Relaxed structures from a DFT study of interstitial H in a stack of monoclinic HfO2(001) between TiN(111) electrodes

They can include metastable forms and reference structures, such as a clean host or a free molecule. Learned potentials proposed many of the starting structures, and made any amorphous part.

A periodic cell (HHf72N60O144Ti80, net moment 0.4 μB), relaxed in r2SCAN:
357
Lattice="15.3412 0 0 0 10.3626 0 -0.6477 1.15 25.4566" pbc="T T T"
Ti 4.879 7.953 0.015
Ti 9.419 0.076 0.135
Ti 0.304 0.21 0.072
Ti 6.462 0.163 0.076
Ti 1.762 2.713 0.107
Ti 4.898 2.697 0.059
Ti 7.971 2.782 0.092
Ti 9.429 5.328 0.113
Ti 0.26 5.398 0.094
Ti 1.762 7.931 0.11
Ti 7.92 7.945 0.067
N 1.875 0.991 1.131
N 4.873 0.997 1.148
N 11.047 1.01 1.129
N 14.096 1.045 1.125
N 0.278 3.614 1.146
N 3.361 3.59 1.131
N 6.418 3.627 1.137
N 12.567 3.643 1.116
N 1.855 6.175 1.107
N 4.872 6.186 1.123
N 11.04 6.194 1.103
N 14.055 6.234 1.128
N 0.249 8.8 1.135
N 12.546 8.818 1.099
N 7.949 1.027 1.223
N 9.508 3.591 1.17
N 7.946 6.201 1.179
N 9.491 8.738 1.184
N 3.344 8.767 1.154
N 6.427 8.767 1.171
Ti 3.357 1.834 2.328
Ti 12.58 1.874 2.278
Ti 1.846 4.479 2.328
Ti 4.884 4.456 2.297
Ti 11.048 4.474 2.305
Ti 14.076 4.475 2.299
Ti 3.35 7.023 2.305
Ti 12.558 7.044 2.271
Ti 0.274 7.07 2.349
Ti 4.887 9.64 2.331
Ti 11.038 9.649 2.336
Ti 1.832 9.653 2.336
Ti 14.068 9.654 2.29
Ti 0.297 1.878 2.366
Ti 6.437 1.885 2.375
Ti 9.471 1.903 2.369
Ti 7.938 4.474 2.371
Ti 6.429 7.034 2.363
Ti 9.488 7.075 2.352
Ti 7.958 9.634 2.395
N 14.074 7.936 3.55
N 12.554 0.163 3.552
N 1.823 2.721 3.587
N 4.882 2.731 3.579
N 7.962 2.748 3.612
N 14.084 2.747 3.552
N 11.034 2.752 3.57
N 0.284 5.325 3.565
N 3.353 5.323 3.571
N 6.415 5.327 3.587
N 9.5 5.33 3.601
N 12.553 5.35 3.551
N 1.822 7.903 3.582
N 4.888 7.907 3.579
N 7.963 7.911 3.615
N 11.031 7.926 3.585
N 0.285 10.498 3.568
N 3.354 10.497 3.579
N 6.416 10.506 3.595
N 9.505 10.508 3.605
Ti 1.811 0.987 4.839
Ti 4.875 0.989 4.825
Ti 7.955 1.026 4.832
Ti 11.03 1.031 4.813
Ti 14.118 1.001 4.791
Ti 0.29 3.614 4.792
Ti 3.344 3.579 4.801
Ti 6.429 3.598 4.818
Ti 12.548 3.61 4.797
Ti 1.802 6.169 4.828
Ti 4.867 6.165 4.807
Ti 7.961 6.209 4.844
Ti 11.019 6.215 4.845
Ti 14.103 6.21 4.795
Ti 0.288 8.784 4.786
Ti 3.345 8.759 4.815
Ti 6.427 8.778 4.832
Ti 12.562 8.787 4.822
Ti 9.49 3.608 4.864
Ti 9.491 8.786 4.876
N 0.299 1.826 6.015
N 3.349 1.843 6.02
N 6.416 1.853 6.014
N 9.506 1.87 6.007
N 12.54 1.912 5.984
N 1.831 4.426 6.005
N 4.866 4.482 5.993
N 11.031 4.481 6.024
N 14.111 4.478 5.965
N 0.291 7.025 5.999
N 3.355 7.028 6.017
N 6.412 7.033 6.019
N 9.514 7.056 6.033
N 12.541 7.1 6.048
N 1.825 9.611 6.014
N 14.107 9.647 5.977
N 4.862 9.66 5.997
N 11.037 9.653 6.025
N 7.945 4.452 6.052
N 7.943 9.64 6.061
Ti 14.092 2.722 7.043
Ti 1.819 2.713 7.119
Ti 4.913 2.764 7.064
Ti 0.286 5.261 7.123
Ti 6.417 5.284 7.117
Ti 9.484 5.345 7.144
Ti 12.619 5.327 7.067
Ti 1.808 7.883 7.128
Ti 14.142 7.916 7.076
Ti 4.924 7.95 7.073
Ti 0.269 10.407 7.145
Ti 6.41 10.467 7.12
Ti 12.616 10.545 7.067
Ti 9.5 10.551 7.127
Ti 7.945 2.682 7.178
Ti 11.029 2.797 7.239
Ti 3.351 5.294 7.175
Ti 7.952 7.872 7.194
Ti 3.357 10.472 7.185
Ti 11.036 7.985 7.264
H 11.048 1.029 8.119
O 12.79 3.622 8.242
O 14.026 1.063 8.401
O 3.363 3.42 8.392
O 14.073 6.264 8.353
O 3.363 8.609 8.389
O 0.409 3.502 8.548
O 6.278 3.538 8.455
O 6.293 8.733 8.453
O 7.983 0.917 8.57
O 7.934 6.058 8.562
O 0.422 8.679 8.554
O 11.195 8.065 9.284
Hf 4.204 1.762 9.636
Hf 4.187 6.946 9.635
Hf 9.51 1.949 9.694
Hf 9.516 7.067 9.693
Hf 2.143 4.509 9.792
Hf 2.129 9.697 9.791
Hf 14.951 2.091 9.894
Hf 11.914 4.188 9.932
Hf 7.23 4.545 9.946
Hf 14.961 7.225 9.899
Hf 7.285 9.726 9.943
Hf 12.223 9.657 9.893
O 5.589 0.506 10.322
O 5.567 5.69 10.34
O 10.647 10.806 10.424
O 0.562 5.566 10.459
O 10.635 5.601 10.499
O 0.549 10.79 10.452
O 13.757 8.624 10.825
O 8.669 3.353 10.937
O 13.651 3.387 10.893
O 8.72 8.531 10.936
O 3.498 3.312 10.979
O 3.506 8.493 10.972
O 3.133 0.712 11.18
O 13.478 0.83 11.205
O 3.127 5.893 11.189
O 8.274 0.776 11.268
O 8.258 5.96 11.262
O 13.575 6.105 11.251
O 0.928 3.185 11.384
O 0.958 8.393 11.4
O 6.262 3.554 11.607
O 6.287 8.74 11.593
O 11.273 3.461 11.776
O 11.43 8.807 11.824
Hf 4.688 4.784 12.146
Hf 14.889 4.787 12.136
Hf 4.694 9.959 12.127
Hf 14.906 9.952 12.132
Hf 9.815 9.999 12.227
Hf 9.763 4.829 12.258
Hf 2.398 2.205 12.542
Hf 2.403 7.389 12.549
Hf 7.519 2.233 12.579
Hf 12.663 2.195 12.595
Hf 7.525 7.433 12.58
Hf 12.647 7.404 12.578
O 0.855 0.895 13.003
O 5.922 1 12.953
O 11.049 1.013 13.014
O 0.86 6.074 13.009
O 5.929 6.189 12.957
O 11.05 6.189 13.01
O 3.99 3.316 13.527
O 14.229 3.28 13.511
O 3.999 8.499 13.523
O 14.231 8.465 13.502
O 9.089 3.31 13.581
O 9.113 8.492 13.574
O 13.787 0.64 13.819
O 3.545 0.68 13.778
O 8.663 0.677 13.839
O 13.793 5.81 13.84
O 3.555 5.864 13.792
O 8.66 5.862 13.846
O 1.578 3.039 14.272
O 1.582 8.217 14.278
O 6.71 3.005 14.361
O 6.72 8.191 14.36
O 11.897 2.931 14.459
O 11.915 8.084 14.49
Hf -0.011 1.754 14.771
Hf 5.094 1.771 14.771
Hf 10.223 1.765 14.818
Hf -0.016 6.933 14.774
Hf 10.231 6.947 14.83
Hf 5.102 6.957 14.777
Hf 2.867 4.376 15.18
Hf 7.983 4.367 15.225
Hf 13.114 4.362 15.231
Hf 13.113 9.541 15.229
Hf 2.869 9.558 15.178
Hf 7.994 9.555 15.221
O 11.429 5.488 15.57
O 1.253 5.589 15.591
O 6.348 5.57 15.582
O 6.349 10.745 15.574
O 11.434 10.672 15.56
O 1.249 10.758 15.583
O 4.43 3.263 16.142
O 4.433 8.443 16.143
O 9.56 3.264 16.189
O 14.682 3.251 16.153
O 9.569 8.443 16.198
O 14.685 8.434 16.161
O 3.984 5.904 16.427
O 9.092 5.911 16.447
O 14.22 5.916 16.449
O 3.981 11.085 16.406
O 9.094 11.089 16.428
O 14.223 11.092 16.435
O 2.078 3.616 16.986
O 7.178 3.601 17.01
O 2.084 8.797 16.999
O 7.193 8.785 17.023
O 12.378 3.698 17.13
O 12.382 8.884 17.131
Hf 0.445 4.817 17.415
Hf 5.543 4.802 17.409
Hf 10.667 4.807 17.43
Hf 0.442 9.989 17.416
Hf 5.542 9.976 17.397
Hf 10.66 9.977 17.419
Hf 3.31 2.212 17.809
Hf 8.436 2.211 17.831
Hf 13.577 2.209 17.845
Hf 3.31 7.39 17.826
Hf 8.444 7.394 17.853
Hf 13.568 7.396 17.864
O 11.854 1.112 18.121
O 11.847 6.315 18.135
O 1.661 1.047 18.173
O 6.807 0.984 18.225
O 1.673 6.214 18.202
O 6.807 6.176 18.235
O -0.209 3.334 18.778
O 4.875 3.32 18.766
O 9.996 3.307 18.79
O -0.208 8.514 18.809
O 4.878 8.498 18.77
O 10 8.502 18.819
O 4.428 11.043 19.022
O 9.514 11.014 19.016
O 9.536 5.844 19.05
O 4.436 5.864 19.065
O 14.667 5.86 19.065
O 14.662 11.026 19.063
O 2.527 2.953 19.635
O 7.612 2.979 19.614
O 2.525 8.123 19.657
O 7.627 8.148 19.661
O 12.864 2.819 19.765
O 12.844 8.026 19.793
Hf 11.139 1.719 20.002
Hf 6.001 1.76 20.022
Hf 11.123 6.927 20.043
Hf 0.875 1.782 20.056
Hf 6.018 6.931 20.05
Hf 0.868 6.965 20.078
Hf 3.717 4.382 20.433
Hf 8.895 4.351 20.448
Hf 3.724 9.568 20.414
Hf 14.012 4.375 20.452
Hf 8.861 9.586 20.461
Hf 14.018 9.559 20.489
O 12.304 5.455 20.68
O 12.307 10.606 20.714
O 2.099 5.564 20.821
O 2.101 10.734 20.781
O 7.283 5.588 20.956
O 7.236 10.77 20.975
O 10.545 3.293 21.326
O 0.201 3.229 21.418
O 5.29 3.234 21.375
O 5.31 8.427 21.375
O 10.443 8.458 21.418
O 0.19 8.399 21.484
O 4.858 11.063 21.627
O 9.941 11.065 21.557
O 4.908 5.839 21.712
O -0.272 5.858 21.71
O 9.944 5.879 21.666
O -0.268 11.045 21.693
O 8.097 3.466 22.175
O 2.925 3.658 22.235
O 7.983 8.716 22.302
O 2.982 8.874 22.263
O 13.267 3.843 22.38
O 13.278 9.068 22.513
Hf 6.43 4.599 22.627
Hf 1.268 4.755 22.723
Hf 11.524 4.779 22.686
Hf 6.3 9.871 22.671
Hf 11.451 9.926 22.702
Hf 1.316 9.95 22.742
Hf 14.049 2.043 22.86
Hf 4.036 2.151 22.942
Hf 9.678 2.298 22.945
Hf 4.103 7.327 22.931
Hf 14.087 7.26 22.916
Hf 9.378 7.451 22.944
O 12.117 1.47 23.103
O 12.185 6.614 23.171
O 2.276 1.251 23.332
O 2.482 6.272 23.324
O 5.68 3.119 24.067
O 7.374 5.635 24.149
O 5.73 8.299 24.089
O -0.102 3.069 24.185
O 4.561 10.789 24.215
O 7.273 10.786 24.236
O 10.133 10.93 24.238
O 8.732 2.957 24.548
Ti 11.943 1.304 25.245
Ti 2.672 6.41 25.335
Ti 11.937 6.495 25.27
Ti 2.701 1.192 25.355
Ti 10.397 3.894 25.419
Ti 13.472 3.918 25.446
Ti 10.357 9.101 25.412
Ti 13.446 9.128 25.397
Ti 5.797 6.52 25.452

A periodic cell (HHf72N60O144Ti80, net moment 0.4 μB), relaxed in r2SCAN:
357
Lattice="15.3412 0 0 0 10.3626 0 -0.6477 1.15 25.4566" pbc="T T T"
Ti 14.123 2.762 -0.001
Ti 6.453 5.362 0.003
Ti 4.887 7.949 0.021
Ti 9.431 0.072 0.146
Ti 0.307 0.206 0.074
Ti 6.47 0.156 0.085
Ti 1.767 2.709 0.106
Ti 4.91 2.69 0.066
Ti 7.979 2.774 0.104
Ti 9.438 5.322 0.123
Ti 0.265 5.393 0.096
Ti 1.765 7.927 0.109
Ti 7.929 7.94 0.076
N 1.879 0.987 1.132
N 11.053 1.004 1.143
N 14.099 1.04 1.134
N 3.369 3.583 1.133
N 6.427 3.621 1.147
N 12.571 3.636 1.126
N 1.861 6.171 1.107
N 4.88 6.18 1.127
N 11.046 6.187 1.113
N 14.059 6.229 1.135
N 0.256 8.798 1.141
N 12.55 8.812 1.109
N 4.881 0.993 1.155
N 7.96 1.02 1.235
N 0.284 3.609 1.15
N 9.516 3.582 1.182
N 7.954 6.194 1.187
N 9.499 8.732 1.196
N 3.351 8.762 1.157
N 6.436 8.761 1.18
Ti 3.363 1.829 2.329
Ti 12.583 1.867 2.296
Ti 4.893 4.45 2.303
Ti 1.853 4.474 2.328
Ti 11.054 4.465 2.319
Ti 14.078 4.469 2.305
Ti 3.358 7.018 2.304
Ti 12.562 7.039 2.278
Ti 1.839 9.648 2.339
Ti 4.897 9.636 2.338
Ti 14.073 9.65 2.3
Ti 0.302 1.873 2.371
Ti 6.446 1.88 2.387
Ti 9.478 1.896 2.393
Ti 7.947 4.465 2.382
Ti 6.438 7.028 2.368
Ti 0.281 7.066 2.351
Ti 9.495 7.068 2.366
Ti 7.965 9.629 2.408
Ti 11.045 9.646 2.353
N 12.556 0.162 3.571
N 1.833 2.717 3.586
N 4.891 2.725 3.584
N 7.973 2.734 3.633
N 11.039 2.74 3.596
N 14.089 2.742 3.56
N 0.292 5.321 3.565
N 3.36 5.318 3.57
N 6.425 5.317 3.596
N 9.506 5.314 3.616
N 12.559 5.343 3.56
N 1.826 7.9 3.582
N 4.895 7.901 3.581
N 7.971 7.904 3.628
N 11.036 7.92 3.598
N 14.08 7.935 3.555
N 0.289 10.497 3.574
N 3.359 10.492 3.579
N 6.429 10.5 3.611
N 9.514 10.503 3.631
Ti 1.821 0.986 4.843
Ti 4.876 0.978 4.827
Ti 14.12 0.997 4.798
Ti 0.302 3.607 4.789
Ti 3.353 3.575 4.801
Ti 6.442 3.583 4.835
Ti 12.555 3.602 4.819
Ti 1.814 6.169 4.825
Ti 4.873 6.156 4.809
Ti 11.03 6.208 4.85
Ti 14.112 6.211 4.793
Ti 0.292 8.783 4.792
Ti 3.347 8.755 4.815
Ti 6.428 8.76 4.838
Ti 12.564 8.785 4.836
Ti 7.964 1.01 4.862
Ti 11.032 1.025 4.865
Ti 9.501 3.593 4.892
Ti 7.969 6.202 4.852
Ti 9.496 8.779 4.899
N 0.307 1.833 6.014
N 3.36 1.838 6.019
N 6.427 1.845 6.031
N 12.534 1.92 6.037
N 1.841 4.425 6.003
N 4.874 4.476 5.996
N 14.132 4.482 5.955
N 0.301 7.025 5.998
N 3.36 7.022 6.015
N 6.413 7.019 6.023
N 9.519 7.045 6.037
N 12.551 7.098 6.043
N 1.832 9.609 6.015
N 14.111 9.648 5.989
N 4.867 9.651 6
N 9.516 1.853 6.054
N 7.948 4.439 6.071
N 11.043 4.45 6.067
N 7.949 9.623 6.082
N 11.042 9.635 6.067
Ti 14.111 2.74 7.045
Ti 1.842 2.71 7.123
Ti 4.909 2.76 7.066
Ti 0.302 5.266 7.117
Ti 6.423 5.273 7.131
Ti 9.485 5.342 7.142
Ti 12.646 5.342 7.065
Ti 1.821 7.88 7.127
Ti 4.916 7.935 7.07
Ti 14.143 7.92 7.08
Ti 0.283 10.424 7.138
Ti 6.422 10.459 7.134
Ti 12.63 10.531 7.098
Ti 7.955 2.658 7.238
Ti 3.363 5.291 7.177
Ti 7.946 7.846 7.208
Ti 3.368 10.469 7.189
Ti 9.507 10.525 7.206
Ti 11.034 2.79 7.332
Ti 11.041 7.938 7.273
O 12.957 3.745 8.28
H 11.143 0.505 8.395
O 14.055 1.08 8.382
O 3.365 3.437 8.397
O 14.094 6.271 8.351
O 3.36 8.609 8.39
O 7.853 0.863 8.545
O 6.276 3.526 8.457
O 6.258 8.681 8.467
O 0.455 3.515 8.552
O 7.93 6.018 8.565
O 0.436 8.683 8.553
O 11.163 8.059 9.313
O 11.098 2.772 9.454
Hf 4.216 1.765 9.645
Hf 4.22 6.949 9.646
Hf 9.431 1.811 9.734
Hf 9.473 7.064 9.702
Hf 2.135 4.523 9.801
Hf 2.139 9.703 9.794
Hf 14.982 2.086 9.861
Hf 14.957 7.273 9.884
Hf 7.272 9.669 9.938
Hf 12.132 9.684 9.921
Hf 12.154 4.409 10.015
Hf 7.269 4.486 9.972
O 5.579 0.48 10.321
O 5.569 5.646 10.317
O 10.511 5.498 10.403
O 0.532 5.596 10.456
O 0.538 10.782 10.45
O 13.748 3.348 10.923
O 13.713 8.562 10.878
O 3.505 3.314 10.975
O 8.707 3.307 11.018
O 3.502 8.495 10.973
O 8.69 8.485 10.994
O 3.129 0.716 11.181
O 13.424 0.806 11.168
O 3.131 5.9 11.185
O 13.43 5.99 11.175
O 8.268 0.752 11.25
O 8.214 5.939 11.268
O 0.963 3.226 11.397
O 0.947 8.403 11.396
O 6.265 3.529 11.606
O 6.265 8.716 11.6
O 11.449 8.929 11.847
O 11.494 3.753 11.963
Hf 4.693 4.776 12.134
Hf 14.886 4.783 12.137
Hf 4.698 9.96 12.129
Hf 14.877 9.964 12.121
Hf 9.781 9.987 12.228
Hf 9.775 4.826 12.256
Hf 2.402 2.209 12.544
Hf 2.4 7.394 12.547
Hf 7.537 2.232 12.604
Hf 12.661 2.217 12.577
Hf 7.522 7.415 12.592
Hf 12.644 7.426 12.553
O 10.948 1.143 12.866
O 10.959 6.342 12.911
O 0.834 0.911 12.988
O 5.923 1 12.954
O 0.842 6.09 12.997
O 5.914 6.181 12.958
O 3.991 3.318 13.527
O 14.242 3.299 13.527
O 3.99 8.5 13.526
O 14.233 8.48 13.507
O 9.105 3.323 13.61
O 9.101 8.503 13.594
O 13.768 0.646 13.792
O 3.541 0.681 13.78
O 8.636 0.687 13.839
O 13.767 5.832 13.793
O 3.538 5.865 13.788
O 8.651 5.864 13.848
O 1.584 3.029 14.283
O 1.578 8.214 14.281
O 6.71 3.012 14.361
O 6.708 8.189 14.368
O 11.949 2.84 14.515
O 11.935 8.062 14.48
Hf -0.021 1.758 14.763
Hf 5.09 1.775 14.769
Hf 10.214 1.78 14.804
Hf -0.028 6.941 14.763
Hf 5.09 6.956 14.775
Hf 10.223 6.967 14.811
Hf 2.863 4.38 15.179
Hf 7.985 4.378 15.23
Hf 13.111 4.358 15.211
Hf 13.112 9.545 15.214
Hf 2.864 9.56 15.178
Hf 7.983 9.559 15.223
O 11.395 5.449 15.496
O 11.39 10.622 15.485
O 1.239 5.586 15.577
O 6.341 5.572 15.584
O 6.339 10.749 15.578
O 1.237 10.755 15.572
O 4.428 3.266 16.143
O 4.427 8.445 16.146
O 9.561 3.258 16.192
O 14.684 3.253 16.154
O 9.561 8.442 16.197
O 14.684 8.434 16.16
O 3.976 5.907 16.426
O 9.089 5.915 16.444
O 14.203 5.918 16.422
O 3.973 11.089 16.406
O 9.088 11.094 16.422
O 14.208 11.095 16.417
O 2.078 3.63 16.992
O 7.178 3.607 17.014
O 2.081 8.806 17.003
O 7.189 8.791 17.029
O 12.388 3.729 17.126
O 12.382 8.901 17.118
Hf 0.436 4.821 17.403
Hf 5.539 4.804 17.408
Hf 10.663 4.807 17.413
Hf 0.435 9.994 17.407
Hf 5.534 9.98 17.399
Hf 10.652 9.976 17.399
Hf 3.306 2.217 17.809
Hf 8.434 2.212 17.83
Hf 13.572 2.218 17.831
Hf 3.305 7.394 17.826
Hf 13.563 7.402 17.849
Hf 8.44 7.395 17.851
O 11.836 1.132 18.082
O 11.83 6.333 18.101
O 6.801 0.988 18.227
O 1.653 1.056 18.165
O 1.663 6.223 18.192
O 6.801 6.179 18.236
O -0.213 3.34 18.775
O 4.873 3.323 18.769
O 9.994 3.317 18.783
O -0.213 8.52 18.803
O 4.874 8.502 18.774
O 9.996 8.511 18.81
O 9.534 5.848 19.046
O 14.656 5.865 19.05
O 4.423 11.046 19.023
O 9.512 11.017 19.011
O 14.653 11.033 19.05
O 4.431 5.866 19.066
O 2.525 2.952 19.638
O 7.614 2.977 19.619
O 12.857 2.821 19.749
O 2.521 8.122 19.659
O 7.627 8.146 19.665
O 12.837 8.028 19.774
Hf 11.133 1.723 19.988
Hf 0.869 1.785 20.049
Hf 5.998 1.762 20.024
Hf 11.118 6.931 20.029
Hf 6.016 6.933 20.052
Hf 0.862 6.967 20.07
Hf 3.715 4.383 20.434
Hf 8.894 4.354 20.447
Hf 14.007 4.376 20.441
Hf 3.72 9.569 20.416
Hf 8.859 9.589 20.459
Hf 14.012 9.56 20.477
O 12.297 5.457 20.664
O 12.299 10.608 20.693
O 2.092 5.565 20.817
O 2.094 10.734 20.777
O 7.28 5.588 20.957
O 7.233 10.771 20.977
O 10.542 3.289 21.322
O 0.198 3.231 21.413
O 5.289 3.237 21.38
O 5.309 8.429 21.38
O 10.44 8.456 21.411
O 0.186 8.4 21.477
O 4.856 11.065 21.63
O 9.94 11.065 21.557
O 4.906 5.841 21.715
O -0.28 5.861 21.703
O 9.943 5.88 21.666
O -0.276 11.048 21.685
O 8.099 3.47 22.181
O 2.921 3.658 22.237
O 7.984 8.718 22.305
O 2.978 8.874 22.264
O 13.26 3.839 22.365
O 13.268 9.062 22.486
Hf 6.43 4.601 22.631
Hf 1.264 4.758 22.719
Hf 11.521 4.779 22.681
Hf 6.301 9.872 22.676
Hf 11.448 9.926 22.697
Hf 1.31 9.953 22.737
Hf 14.048 2.046 22.86
Hf 4.036 2.154 22.946
Hf 9.676 2.297 22.945
Hf 4.102 7.33 22.934
Hf 14.086 7.263 22.914
Hf 9.379 7.453 22.945
O 12.121 1.464 23.103
O 12.188 6.609 23.173
O 2.279 1.248 23.333
O 2.483 6.27 23.325
O 5.685 3.116 24.072
O 5.736 8.296 24.094
O -0.102 3.069 24.186
O 7.377 5.626 24.159
O 4.567 10.788 24.22
O 7.279 10.78 24.244
O 10.138 10.928 24.243
O 8.739 2.95 24.556
Ti 11.948 1.296 25.251
Ti 2.678 6.404 25.337
Ti 11.943 6.49 25.275
Ti 2.708 1.186 25.356
Ti 10.405 3.886 25.431
Ti 10.362 9.096 25.418
Ti 13.451 9.124 25.412
